Relaxed structures: Fm-3m Xe(100) on R-3m Ba2NF(10-14)

8 cells of Xe(100) on 5 of Ba2NF(10-14), with [011] along [3-2-1-1]; the film is strained by +3.5% and +2.7% in the plane and −3.8% along its normal. The learned potential PET-MAD placed the film on the substrate, for up to three pairs of terminations. DFT then relaxed up to 6 Å on each side of the interface, with the rest of the substrate held and the rest of the film rigid, and the same atoms of each slab alone.

The interface (Ba80F40N40Xe48), relaxed in r2SCAN+rVV10:
208
Lattice="3.9768 8.0153 0 -15.9071 8.0153 0 0 0 51.84" pbc="T T F"
Ba 0.005 0.511 6.572
Ba -11.925 8.527 6.572
Ba -7.949 8.527 6.572
Ba -3.972 8.527 6.572
Ba 0.005 8.527 6.572
Ba -7.96 4.147 6.798
Ba -3.983 4.147 6.798
Ba -0.006 4.147 6.798
F -9.929 6.34 6.76
F -5.952 6.34 6.76
F -1.975 6.34 6.76
F 2.002 6.34 6.76
Ba -11.937 12.162 6.798
Ba -7.96 12.162 6.798
F -9.929 14.355 6.76
N -1.984 2.205 6.92
N -13.914 10.22 6.92
N -9.937 10.22 6.92
N -5.961 10.22 6.92
N -1.984 10.22 6.92
F 0.005 0.23 9.367
F -11.925 8.245 9.367
F -7.948 8.245 9.367
F -3.972 8.245 9.367
F 0.005 8.245 9.367
Ba -1.993 2.364 9.462
N -7.954 4.272 9.483
N -3.977 4.272 9.483
N 0 4.272 9.483
Ba -13.923 10.38 9.462
Ba -9.947 10.38 9.462
Ba -5.97 10.38 9.462
Ba -1.993 10.38 9.462
N -11.931 12.288 9.483
N -7.954 12.288 9.483
Ba -9.944 6.12 9.586
Ba -5.967 6.12 9.586
Ba -1.99 6.12 9.586
Ba 1.987 6.12 9.586
Ba -9.944 14.135 9.586
Ba -7.954 4.276 12.285
Ba -3.977 4.276 12.285
Ba 0 4.276 12.285
Ba -11.93 12.292 12.285
Ba -7.954 12.292 12.285
Ba 0 0.039 12.446
F -1.988 2.158 12.366
N -9.942 6.165 12.366
N -5.965 6.165 12.366
N -1.988 6.165 12.366
N 1.988 6.165 12.366
Ba -11.93 8.054 12.446
Ba -7.954 8.054 12.446
Ba -3.977 8.054 12.446
Ba 0 8.054 12.446
F -13.919 10.173 12.366
F -9.942 10.173 12.366
F -5.965 10.173 12.366
F -1.988 10.173 12.366
N -9.942 14.181 12.366
Ba -9.942 6.249 15.108
Ba -5.965 6.249 15.108
Ba -1.988 6.249 15.108
Ba 1.988 6.249 15.108
Ba -9.942 14.265 15.108
N 0 0.123 15.188
F -7.954 4.131 15.188
F -3.977 4.131 15.188
F 0 4.131 15.188
N -11.93 8.138 15.188
N -7.954 8.138 15.188
N -3.977 8.138 15.188
N 0 8.138 15.188
F -11.93 12.146 15.188
F -7.954 12.146 15.188
Ba -1.988 2.012 15.269
Ba -13.919 10.027 15.269
Ba -9.942 10.027 15.269
Ba -5.965 10.027 15.269
Ba -1.988 10.027 15.269
Ba 0 0.207 17.931
Ba -11.93 8.222 17.931
Ba -7.954 8.222 17.931
Ba -3.977 8.222 17.931
Ba 0 8.222 17.931
N -1.988 2.096 18.011
F -9.942 6.104 18.011
F -5.965 6.104 18.011
F -1.988 6.104 18.011
F 1.988 6.104 18.011
N -13.919 10.111 18.011
N -9.942 10.111 18.011
N -5.965 10.111 18.011
N -1.988 10.111 18.011
F -9.942 14.119 18.011
Ba -3.977 3.985 18.092
Ba 0 3.985 18.092
Ba -11.93 12 18.092
Ba -7.954 12 18.092
Ba -3.977 12 18.092
F 0 0.061 20.834
Ba -1.988 2.18 20.754
N -7.954 4.069 20.834
N -3.977 4.069 20.834
N 0 4.069 20.834
F -11.93 8.077 20.834
F -7.954 8.077 20.834
F -3.977 8.077 20.834
F 0 8.077 20.834
Ba -13.919 10.195 20.754
Ba -9.942 10.195 20.754
Ba -5.965 10.195 20.754
Ba -1.988 10.195 20.754
N -11.93 12.084 20.834
N -7.954 12.084 20.834
Ba -9.942 5.958 20.914
Ba -5.965 5.958 20.914
Ba -1.988 5.958 20.914
Ba 1.988 5.958 20.914
Ba -9.942 13.973 20.914
Ba -7.947 4.135 23.636
Ba -3.977 4.134 23.632
Ba 0.003 4.137 23.628
Ba -11.933 12.152 23.628
Ba -7.954 12.15 23.629
N -9.941 5.992 23.739
N -5.963 5.999 23.731
N -1.983 5.998 23.738
N 1.988 6.002 23.712
Ba -11.933 7.935 23.698
Ba -7.954 7.927 23.698
Ba -3.967 7.933 23.702
Ba -0.003 7.942 23.705
N -9.943 14.008 23.733
Ba -11.93 15.955 23.696
F -5.962 10.048 23.817
F -13.919 10.054 23.848
F -9.939 10.051 23.832
F -1.986 2.037 23.853
F -1.986 10.056 23.863
N 0.006 0.074 26.236
N -11.927 8.113 26.232
N -7.947 8.102 26.235
N -3.97 8.097 26.239
N 0.011 8.099 26.247
F -3.959 3.962 26.376
F 0.005 3.956 26.392
Ba -1.986 6.14 26.392
Ba -9.947 6.156 26.394
Ba -5.962 6.155 26.399
Ba 1.991 6.151 26.377
F -11.921 11.977 26.391
F -7.939 11.988 26.391
F -3.948 11.979 26.395
Ba -9.944 14.164 26.39
Ba -1.982 1.779 26.599
Ba -13.918 9.793 26.592
Ba -9.944 9.805 26.572
Ba -5.964 9.804 26.555
Ba -1.987 9.787 26.616
Xe -4.008 3.586 29.954
Xe -9.954 11.786 30.006
Xe -7.931 5.65 30.066
Xe 0.018 1.828 30.17
Xe -2.032 7.67 30.229
Xe 1.982 5.767 30.268
Xe -11.913 7.692 30.267
Xe -5.982 9.699 30.322
Xe -1.033 4.702 33.165
Xe -4.992 6.638 33.166
Xe -8.951 8.718 33.18
Xe 1.002 8.74 33.187
Xe -12.907 10.748 33.181
Xe -2.98 10.697 33.151
Xe -6.965 12.715 33.153
Xe -10.916 14.735 33.189
Xe -0.007 1.691 36.128
Xe -3.984 3.695 36.128
Xe -7.961 5.699 36.128
Xe 1.981 5.699 36.128
Xe -11.938 7.703 36.128
Xe -1.996 7.703 36.128
Xe -5.973 9.706 36.128
Xe -9.949 11.71 36.128
Xe -1.002 4.697 39.074
Xe -4.978 6.701 39.074
Xe -8.955 8.705 39.074
Xe 0.987 8.705 39.074
Xe -12.932 10.708 39.074
Xe -2.99 10.708 39.074
Xe -6.967 12.712 39.074
Xe -10.944 14.716 39.074
Xe -0.001 1.664 42.075
Xe -3.978 3.668 42.075
Xe -7.955 5.671 42.075
Xe 1.987 5.671 42.075
Xe -11.931 7.675 42.075
Xe -1.99 7.675 42.075
Xe -5.966 9.679 42.075
Xe -9.943 11.683 42.075
Xe -1.02 4.698 45.153
Xe -4.997 6.702 45.153
Xe -8.974 8.705 45.153
Xe 0.968 8.705 45.153
Xe -12.951 10.709 45.153
Xe -3.009 10.709 45.153
Xe -6.986 12.713 45.153
Xe -10.962 14.717 45.153

The strained slab of Fm-3m Xe(100) alone (Xe48), relaxed in r2SCAN+rVV10:
48
Lattice="3.9768 8.0153 0 -15.9071 8.0153 0 0 0 28.8" pbc="T T F"
Xe -0.02 1.68 6.838
Xe -3.999 3.67 6.841
Xe -7.964 5.673 6.833
Xe 1.978 5.67 6.837
Xe -11.946 7.688 6.836
Xe -2 7.688 6.831
Xe -5.981 9.687 6.826
Xe -9.96 11.676 6.835
Xe -1.007 4.672 9.926
Xe -4.982 6.69 9.927
Xe -8.961 8.693 9.922
Xe 0.985 8.686 9.926
Xe -12.942 10.685 9.916
Xe -2.997 10.69 9.924
Xe -6.971 12.691 9.925
Xe -10.944 14.701 9.929
Xe -0.004 1.676 12.95
Xe -3.981 3.68 12.95
Xe -7.958 5.684 12.95
Xe 1.984 5.684 12.95
Xe -11.935 7.688 12.95
Xe -1.993 7.688 12.95
Xe -5.969 9.692 12.95
Xe -9.946 11.695 12.95
Xe -0.998 4.682 15.895
Xe -4.975 6.686 15.895
Xe -8.952 8.69 15.895
Xe 0.99 8.69 15.895
Xe -12.929 10.694 15.895
Xe -2.987 10.694 15.895
Xe -6.964 12.697 15.895
Xe -10.94 14.701 15.895
Xe 0.002 1.649 18.896
Xe -3.975 3.653 18.896
Xe -7.952 5.657 18.896
Xe 1.99 5.657 18.896
Xe -11.928 7.66 18.896
Xe -1.986 7.66 18.896
Xe -5.963 9.664 18.896
Xe -9.94 11.668 18.896
Xe -1.017 4.683 21.974
Xe -4.994 6.687 21.974
Xe -8.971 8.691 21.974
Xe 0.971 8.691 21.974
Xe -12.947 10.694 21.974
Xe -3.006 10.694 21.974
Xe -6.982 12.698 21.974
Xe -10.959 14.702 21.974
